Relaxed structures: Pm-3m LaSn3(110) on R3m BaTiO3(11-20)

2 cells of LaSn3(110) on 3 of BaTiO3(11-20), with [1-10] along [0001]; the film is strained by +2.7% and +2.4% in the plane and −1.6% along its normal. The learned potential PET-MAD placed the film on the substrate, for up to three pairs of terminations. DFT then relaxed up to 6 Å on each side of the interface, with the rest of the substrate held and the rest of the film rigid, and the same atoms of each slab alone.

The interface (21 Ba, 8 La, 63 O, 24 Sn and 21 Ti atoms), relaxed in r2SCAN+rVV10:
137
Lattice="4.0169 5.6645 0 -7.9878 5.6645 0 0 0 46.08" pbc="T T F"
O -2.026 4.232 6.807
O 1.975 4.232 6.807
O -2.011 9.896 6.807
Ba -4.006 5.642 7.84
Ba -0.004 5.642 7.84
Ba 3.998 5.642 7.84
O -0.041 2.667 7.983
O -4.027 8.331 7.983
O -0.026 8.331 7.983
Ti -1.997 3.031 8.063
Ti 2.004 3.031 8.063
Ti -1.982 8.695 8.063
O -6.03 6.909 9.323
O -2.029 6.909 9.323
O 1.973 6.909 9.323
O -2.031 4.158 9.474
O 1.97 4.158 9.474
O -2.016 9.822 9.474
Ba 0.005 2.823 10.838
O -4.062 5.613 10.785
O -0.061 5.613 10.785
O 3.941 5.613 10.785
Ti -5.93 5.744 10.781
Ti -1.928 5.744 10.781
Ti 2.073 5.744 10.781
Ba -3.982 8.488 10.838
Ba 0.02 8.488 10.838
O -2.033 4.17 12.238
O 1.969 4.17 12.238
O -6.026 7.002 12.202
O -2.025 7.002 12.202
O 1.977 7.002 12.202
O -2.017 9.834 12.238
O -0.06 2.771 13.633
Ti -1.955 2.886 13.633
Ti 2.047 2.886 13.633
Ba -3.989 5.661 13.633
Ba 0.013 5.661 13.633
Ba 4.014 5.661 13.633
O -4.047 8.436 13.633
O -0.045 8.436 13.633
Ti -1.939 8.551 13.633
O -2.033 4.17 15.029
O 1.969 4.17 15.029
O -2.017 9.834 15.029
O -6.026 7.002 15.064
O -2.025 7.002 15.064
O 1.977 7.002 15.064
Ba 0.005 2.829 16.46
O -4.054 5.604 16.46
O -0.053 5.604 16.46
O 3.949 5.604 16.46
Ti -5.949 5.718 16.46
Ti -1.947 5.719 16.46
Ti 2.054 5.719 16.46
Ba -3.981 8.493 16.46
Ba 0.02 8.493 16.46
O -2.033 4.17 17.891
O 1.969 4.17 17.891
O -6.026 7.002 17.856
O -2.025 7.002 17.856
O 1.977 7.002 17.856
O -2.017 9.834 17.891
O -0.06 2.771 19.287
Ti -1.955 2.886 19.287
Ti 2.047 2.886 19.287
Ba -3.989 5.661 19.287
Ba 0.013 5.661 19.287
Ba 4.014 5.661 19.287
O -4.047 8.436 19.287
O -0.045 8.436 19.287
Ti -1.939 8.551 19.287
O -2.016 4.209 20.709
O 1.997 4.198 20.731
O -1.997 9.864 20.725
O -6.01 7.023 20.784
O -2.021 7.025 20.785
O 2.004 7.03 20.765
Ba -0.001 2.794 22.091
Ti -6.016 5.661 22.084
Ti -2.037 5.651 22.081
Ti 2.021 5.688 22.064
Ba -4.007 8.434 22.092
Ba 0.015 8.459 22.055
O -4.018 5.594 22.186
O 0.015 5.62 22.157
O -3.994 11.262 22.154
O -1.973 4.109 23.479
O -2.054 9.812 23.548
O 2.017 4.13 23.621
O 2.066 6.962 23.632
O -6.041 6.926 23.682
O -2.031 6.9 23.691
Ba 0.023 5.692 24.804
Ti -1.962 8.516 24.79
Ti -2.047 2.913 24.86
O 0.012 8.398 24.868
Ti -5.994 8.47 24.867
Ba 3.951 5.634 24.997
O 0.022 2.7 25.144
Ba -4.03 5.505 25.11
O -4.02 8.195 25.114
O -1.882 4.215 26.16
O -2.114 9.443 26.337
O 2.08 3.772 26.481
La -0.086 3.655 27.52
La -3.894 8.664 27.634
Sn 1.564 6.897 27.887
Sn -6.165 6.049 28.128
Sn -3.27 5.269 29.155
Sn -1.01 7.604 29.156
Sn 2.727 5.107 29.82
Sn 1.353 2.465 30.119
Sn -0.305 5.327 31.12
La -2.112 2.374 31.226
Sn -3.758 7.601 31.155
La -6.097 4.939 31.287
Sn 0.932 2.252 32.963
Sn -3.061 5.084 32.963
Sn 2.941 5.084 32.963
Sn -1.053 7.916 32.963
Sn -2.069 2.252 34.627
Sn -6.063 5.084 34.627
La -0.06 5.084 34.627
La -4.054 7.916 34.627
Sn 0.9 2.208 36.234
Sn -3.093 5.04 36.234
Sn 2.98 5.137 36.231
Sn -1.014 7.97 36.231
La -2.071 2.257 37.915
La -6.065 5.089 37.915
Sn -0.064 5.089 38.026
Sn -4.058 7.921 38.026
Sn 1.095 2.489 39.368
Sn 2.772 4.861 39.364
Sn -2.898 5.322 39.368
Sn -1.222 7.694 39.364

The strained slab of Pm-3m LaSn3(110) alone (8 La and 24 Sn atoms), relaxed in r2SCAN+rVV10:
32
Lattice="4.0169 5.6645 0 -7.9878 5.6645 0 0 0 25.6" pbc="T T F"
Sn -2.031 2.232 7.108
Sn -6.025 5.065 7.108
La -0.013 5.057 7.421
La -4.006 7.89 7.421
Sn 0.88 2.081 8.692
Sn -3.114 4.914 8.692
Sn 3.09 5.199 8.693
Sn -0.904 8.031 8.693
La -2.017 2.225 10.537
La -6.011 5.058 10.537
Sn -0.017 5.064 10.547
Sn -4.01 7.896 10.547
Sn 0.982 2.227 12.109
Sn -3.012 5.06 12.109
Sn 2.991 5.06 12.109
Sn -1.003 7.892 12.109
Sn -2.019 2.227 13.773
Sn -6.013 5.06 13.773
La -0.011 5.06 13.773
La -4.004 7.892 13.773
Sn 0.95 2.184 15.38
Sn -3.044 5.016 15.38
Sn 3.03 5.113 15.377
Sn -0.964 7.946 15.377
La -2.021 2.233 17.061
La -6.015 5.065 17.061
Sn -0.015 5.064 17.172
Sn -4.009 7.897 17.172
Sn 1.145 2.465 18.514
Sn 2.821 4.837 18.51
Sn -2.849 5.297 18.514
Sn -1.173 7.67 18.51

The interface (21 Ba, 8 La, 63 O, 24 Sn and 21 Ti atoms), relaxed in r2SCAN+rVV10:
137
Lattice="4.0169 5.6645 0 -7.9878 5.6645 0 0 0 48" pbc="T T F"
O -2.026 4.232 7.325
O 1.975 4.232 7.325
O -2.011 9.896 7.325
Ba -4.006 5.642 8.357
Ba -0.004 5.642 8.357
Ba 3.998 5.642 8.357
O -0.041 2.667 8.501
O -4.027 8.331 8.501
O -0.026 8.331 8.501
Ti -1.997 3.031 8.58
Ti 2.004 3.031 8.58
Ti -1.982 8.695 8.58
O -6.03 6.909 9.841
O -2.029 6.909 9.841
O 1.973 6.909 9.841
O -2.031 4.158 9.992
O 1.97 4.158 9.992
O -2.016 9.822 9.992
O -4.062 5.613 11.303
O -0.061 5.613 11.303
O 3.941 5.613 11.303
Ti -5.93 5.744 11.299
Ti -1.928 5.744 11.299
Ti 2.073 5.744 11.299
Ba 0.005 2.823 11.355
Ba -3.982 8.488 11.355
Ba 0.02 8.488 11.355
O -6.026 7.002 12.72
O -2.025 7.002 12.72
O 1.977 7.002 12.72
O -2.033 4.17 12.755
O 1.969 4.17 12.755
O -2.017 9.834 12.755
O -0.06 2.771 14.151
Ti -1.955 2.886 14.151
Ti 2.047 2.886 14.151
Ba -3.989 5.661 14.151
Ba 0.013 5.661 14.151
Ba 4.014 5.661 14.151
O -4.047 8.436 14.151
O -0.045 8.436 14.151
Ti -1.939 8.551 14.151
O -2.033 4.17 15.547
O 1.969 4.17 15.547
O -2.017 9.834 15.547
O -6.026 7.002 15.582
O -2.025 7.002 15.582
O 1.977 7.002 15.582
Ba 0.005 2.829 16.978
O -4.054 5.604 16.978
O -0.053 5.604 16.978
O 3.949 5.604 16.978
Ti -5.949 5.718 16.978
Ti -1.947 5.719 16.978
Ti 2.054 5.719 16.978
Ba -3.981 8.493 16.978
Ba 0.02 8.493 16.978
O -2.033 4.17 18.409
O 1.969 4.17 18.409
O -6.026 7.002 18.374
O -2.025 7.002 18.374
O 1.977 7.002 18.374
O -2.017 9.834 18.409
O -0.06 2.771 19.805
Ti -1.955 2.886 19.805
Ti 2.047 2.886 19.805
Ba -3.989 5.661 19.805
Ba 0.013 5.661 19.805
Ba 4.014 5.661 19.805
O -4.047 8.436 19.805
O -0.045 8.436 19.805
Ti -1.939 8.551 19.805
O 1.987 4.215 21.209
O 1.977 7.016 21.242
O -2.003 9.875 21.227
O -2.023 4.179 21.256
O -6.024 7.043 21.291
O -2.018 7.015 21.296
Ti 2.033 5.644 22.526
Ba -0.018 2.807 22.602
O 3.959 5.631 22.649
Ti -5.994 5.69 22.621
Ba -3.946 8.457 22.599
Ba 0.002 8.485 22.614
O -4.054 5.63 22.695
O -0.027 5.603 22.672
Ti -1.982 5.68 22.681
O 2.006 4.19 23.984
O -1.996 7 24.143
O 1.966 7.016 24.052
O -2.051 9.846 24.062
O -2.073 4.247 24.2
O -6.067 6.948 24.163
Ti -1.963 2.649 25.329
Ti -5.879 8.569 25.281
O -0.109 2.799 25.398
Ba 0.07 5.571 25.441
O -4.045 8.351 25.398
O -0.068 8.5 25.442
Ti -1.923 8.577 25.399
Ba -4.061 5.619 25.516
Ba 3.971 5.64 25.595
O 1.982 4.077 26.733
O -2.13 9.839 26.838
O -2.122 1.547 26.866
Sn -1.806 6.615 28.035
Sn 1.315 2.579 28.112
La 1.508 6.968 29.035
La -2.417 9.698 29.051
Sn -0.829 4.205 29.322
Sn -4.359 6.706 29.356
Sn 2.363 3.873 30.661
Sn 0.274 0.988 31.041
Sn -1.557 6.907 30.998
Sn -3.632 3.953 31.064
Sn 1.487 6.905 32.546
Sn -2.569 9.751 32.546
La -0.524 4.074 32.643
La -4.575 6.914 32.667
Sn 0.413 1.196 34.292
Sn -3.581 4.028 34.292
Sn 2.421 4.028 34.292
Sn -1.573 6.86 34.292
Sn -0.584 4.044 35.917
Sn -4.578 6.876 35.917
La 1.444 6.887 35.872
La -2.55 9.719 35.872
Sn 2.408 4.011 37.466
Sn -1.586 6.843 37.466
Sn 0.297 1.026 37.663
Sn -3.697 3.858 37.663
La -0.547 4.075 39.108
La -4.541 6.908 39.108
Sn 1.436 6.932 39.565
Sn -2.558 9.765 39.565
Sn 0.364 1.158 40.616
Sn -3.63 3.99 40.616

The strained slab of Pm-3m LaSn3(110) alone (8 La and 24 Sn atoms), relaxed in r2SCAN+rVV10:
32
Lattice="4.0169 5.6645 0 -7.9878 5.6645 0 0 0 25.92" pbc="T T F"
Sn 2.576 4.322 6.639
Sn -1.416 7.154 6.638
Sn -0.348 4.577 7.673
Sn -4.34 7.41 7.674
La -2.031 1.609 8.058
La -6.024 4.441 8.058
Sn 2.979 4.298 9.574
Sn -1.016 7.13 9.574
Sn 0.936 1.522 9.762
Sn -3.058 4.354 9.762
Sn -2.015 1.666 11.293
Sn -6.009 4.498 11.293
La 0.044 4.476 11.304
La -3.95 7.307 11.305
Sn 0.969 1.591 12.973
Sn -3.025 4.423 12.973
Sn 2.977 4.423 12.973
Sn -1.016 7.255 12.973
La -2.016 1.618 14.554
La -6.01 4.45 14.554
Sn -0.027 4.439 14.599
Sn -4.021 7.271 14.599
Sn 2.964 4.406 16.147
Sn -1.03 7.238 16.147
Sn 0.853 1.421 16.344
Sn -3.141 4.253 16.344
La 0.01 4.471 17.79
La -3.984 7.303 17.79
Sn -2.025 1.663 18.246
Sn -6.018 4.495 18.246
Sn 0.921 1.553 19.297
Sn -3.073 4.385 19.297

The interface (21 Ba, 8 La, 63 O, 24 Sn and 21 Ti atoms), relaxed in r2SCAN+rVV10:
137
Lattice="4.0169 5.6645 0 -7.9878 5.6645 0 0 0 46.08" pbc="T T F"
O -2.026 4.232 6.67
O 1.975 4.232 6.67
O -2.011 9.896 6.67
Ba -4.006 5.642 7.703
Ba -0.004 5.642 7.703
Ba 3.998 5.642 7.703
O -0.041 2.667 7.846
O -4.027 8.331 7.846
O -0.026 8.331 7.846
Ti -1.997 3.031 7.926
Ti 2.004 3.031 7.926
Ti -1.982 8.695 7.926
O -6.03 6.909 9.186
O -2.029 6.909 9.186
O 1.973 6.909 9.186
O -2.031 4.158 9.337
O 1.97 4.158 9.337
O -2.016 9.822 9.337
O -4.062 5.613 10.648
O -0.061 5.613 10.648
O 3.941 5.613 10.648
Ti -5.93 5.744 10.644
Ti -1.928 5.744 10.644
Ti 2.073 5.744 10.644
Ba 0.005 2.823 10.7
Ba -3.982 8.488 10.7
Ba 0.02 8.488 10.7
O -2.033 4.17 12.1
O 1.969 4.17 12.1
O -6.026 7.002 12.065
O -2.025 7.002 12.065
O 1.977 7.002 12.065
O -2.017 9.834 12.1
O -0.06 2.771 13.496
Ti -1.955 2.886 13.496
Ti 2.047 2.886 13.496
Ba -3.989 5.661 13.496
Ba 0.013 5.661 13.496
Ba 4.014 5.661 13.496
O -4.047 8.436 13.496
O -0.045 8.436 13.496
Ti -1.939 8.551 13.496
O -2.033 4.17 14.892
O 1.969 4.17 14.892
O -6.026 7.002 14.927
O -2.025 7.002 14.927
O 1.977 7.002 14.927
O -2.017 9.834 14.892
Ba 0.005 2.829 16.323
O -4.054 5.604 16.323
O -0.053 5.604 16.323
O 3.949 5.604 16.323
Ti -5.949 5.718 16.323
Ti -1.947 5.719 16.323
Ti 2.054 5.719 16.323
Ba -3.981 8.493 16.323
Ba 0.02 8.493 16.323
O -6.026 7.002 17.719
O -2.025 7.002 17.719
O 1.977 7.002 17.719
O -2.033 4.17 17.754
O 1.969 4.17 17.754
O -2.017 9.834 17.754
O -0.06 2.771 19.15
Ti -1.955 2.886 19.15
Ti 2.047 2.886 19.15
Ba -3.989 5.661 19.15
Ba 0.013 5.661 19.15
Ba 4.014 5.661 19.15
O -4.047 8.436 19.15
O -0.045 8.436 19.15
Ti -1.939 8.551 19.15
O -2.027 4.171 20.578
O 1.969 4.184 20.55
O -6.022 7.005 20.635
O -2.01 7.005 20.632
O 1.974 7.009 20.634
O -2.012 9.852 20.552
Ba -0.018 2.782 21.943
Ba -3.974 8.445 21.926
O -4.051 5.585 22.014
O -0.056 5.579 22.02
O 3.936 5.596 22.016
Ti -5.949 5.663 21.962
Ti -1.941 5.693 21.978
Ti 2.037 5.684 21.976
Ba 0.033 8.445 21.974
O 1.961 4.103 23.306
O -2.009 9.745 23.311
O -2.03 4.126 23.461
O -6.042 6.86 23.508
O -2.027 6.896 23.476
O 1.927 6.884 23.524
Ti -5.942 8.529 24.606
O -0.073 2.621 24.736
O -4.065 8.335 24.71
Ti -1.948 8.558 24.699
Ti -1.925 2.854 24.761
O -0.084 8.305 24.823
Ba -3.965 5.561 24.856
Ba -4.004 11.201 24.851
Ba -0.04 5.601 24.98
O 1.888 4.026 26.001
O -2.012 9.917 25.96
O -2.018 3.918 26.281
Sn -2.773 7.043 27.815
Sn -5.31 3.836 27.936
Sn -1.093 0.833 28.034
Sn 1.372 3.949 28.05
La -2.024 3.898 28.585
Sn 0.011 6.68 29.206
Sn -3.907 9.551 29.374
La -5.901 6.731 29.552
Sn -1.016 1.07 31.048
Sn -2.821 6.67 31.005
Sn -4.631 4.051 31.244
Sn 0.776 3.661 31.291
Sn -1.923 3.853 32.761
Sn -5.917 6.685 32.761
La 0.085 6.685 32.761
La -3.908 9.517 32.761
Sn -0.93 1.02 34.425
Sn -4.924 3.853 34.425
Sn 1.078 3.853 34.425
Sn -2.916 6.685 34.425
La -1.926 3.851 35.962
La -5.92 6.684 35.962
Sn 0.08 6.681 35.969
Sn -3.913 9.513 35.969
Sn -0.822 1.175 37.897
Sn 0.963 3.689 37.907
Sn -4.816 4.007 37.897
Sn -3.031 6.521 37.907
La 0.083 6.686 39.089
La -3.911 9.518 39.089
Sn -1.928 3.859 39.451
Sn -5.922 6.691 39.451

The strained slab of Pm-3m LaSn3(110) alone (8 La and 24 Sn atoms), relaxed in r2SCAN+rVV10:
32
Lattice="4.0169 5.6645 0 -7.9878 5.6645 0 0 0 25.6" pbc="T T F"
Sn 1.166 4.05 7.048
Sn 2.86 6.438 7.05
Sn -2.828 6.882 7.048
Sn -1.134 9.27 7.05
Sn 0.017 6.659 8.396
Sn -3.977 9.491 8.396
La -1.99 3.826 8.53
La -5.983 6.658 8.53
Sn -0.973 1.022 10.206
Sn 0.993 3.796 10.205
Sn -4.967 3.854 10.207
Sn -3.001 6.628 10.206
Sn -1.987 3.822 11.822
Sn -5.981 6.654 11.822
La 0.021 6.654 11.822
La -3.973 9.487 11.822
Sn -0.995 0.99 13.486
Sn -4.989 3.822 13.486
Sn 1.014 3.822 13.486
Sn -2.98 6.654 13.486
La -1.991 3.821 15.023
La -5.984 6.653 15.023
Sn 0.016 6.651 15.031
Sn -3.978 9.483 15.031
Sn -0.886 1.145 16.958
Sn 0.899 3.659 16.969
Sn -4.88 3.977 16.958
Sn -3.095 6.491 16.969
La 0.018 6.656 18.15
La -3.976 9.488 18.15
Sn -1.993 3.828 18.512
Sn -5.987 6.661 18.512
